Relaxed point defects in Ti2W7N10 (Pm)

Each is one defect in a periodic cell, named by the atoms that it adds and removes. Nearby atoms may have rearranged, and its site needn't be the most stable one. Unless it was free, the lattice is the bulk crystal's, which may come from another functional.

One N vacancy (N39Ti8W28), relaxed in r2SCAN:
75
Lattice="-2.8821 4.109 -8.7236 5.8293 -8.2181 -0.0214 -5.8293 -8.2181 0.0214" pbc="T T T"
Ti -2.847 -10.286 -8.69
Ti -2.834 -6.171 -8.661
N -2.874 -4.109 -8.721
Ti -2.83 -2.045 -8.66
Ti -2.848 2.064 -8.687
N -1.437 -10.276 -7.27
Ti -1.415 -8.231 -7.26
N -4.358 -6.167 -7.264
N -1.44 -6.164 -7.267
N 1.463 -6.155 -7.282
W 1.431 -4.107 -7.261
N -4.357 -2.052 -7.266
N -1.439 -2.054 -7.267
N 1.464 -2.062 -7.282
Ti -1.412 0.012 -7.263
N -1.436 2.057 -7.269
W -4.4 -8.228 -7.175
Ti -7.269 -4.112 -7.244
W -4.419 -4.11 -7.183
Ti -1.424 -4.107 -7.249
W -4.397 0.011 -7.17
W 0.002 -10.277 -5.886
W -5.824 -6.17 -5.856
W 0.011 -6.172 -5.863
W 0.013 -2.034 -5.861
N -2.914 -8.221 -5.794
N -2.918 -4.108 -5.791
N 2.905 -4.109 -5.824
N -2.913 0.003 -5.793
W -1.472 -12.328 -4.375
N -1.458 -10.271 -4.376
N 1.457 -10.271 -4.369
W -4.399 -8.215 -4.382
W -1.466 -8.22 -4.368
W 1.423 -8.223 -4.402
N -1.459 -6.164 -4.374
N 1.458 -6.166 -4.37
N 4.369 -6.166 -4.395
W -4.393 -4.106 -4.375
W -1.466 -4.107 -4.357
W 1.446 -4.106 -4.408
N -1.461 -2.052 -4.371
N 1.459 -2.052 -4.372
W -1.468 0 -4.381
N -4.371 -6.164 -4.349
N 0.014 -12.329 -2.927
W -2.896 -10.275 -2.878
N 0.013 -8.218 -2.921
W -2.899 -6.162 -2.874
W 2.921 -6.166 -2.899
N 0.014 -4.107 -2.926
W -2.909 -2.051 -2.868
N 0.011 0 -2.907
N -1.44 -14.387 -1.476
W -1.517 -12.333 -1.54
W 1.573 -12.335 -1.522
N -4.356 -10.267 -1.469
N -1.437 -10.275 -1.473
N 1.467 -10.273 -1.48
W -4.3 -8.221 -1.484
W -1.521 -8.219 -1.53
W 1.571 -8.216 -1.523
W 4.363 -8.215 -1.512
N -4.355 -6.17 -1.466
N -1.438 -6.162 -1.47
N 1.467 -6.162 -1.485
W -1.518 -4.105 -1.539
W 1.571 -4.103 -1.529
N -1.44 -2.047 -1.472
N 0.004 -12.373 -0.01
N -2.894 -12.327 -0.012
N -2.902 -8.219 -0.009
N 2.931 -8.217 -0.035
N -2.894 -4.109 -0.009
N 0.005 -4.064 -0.009
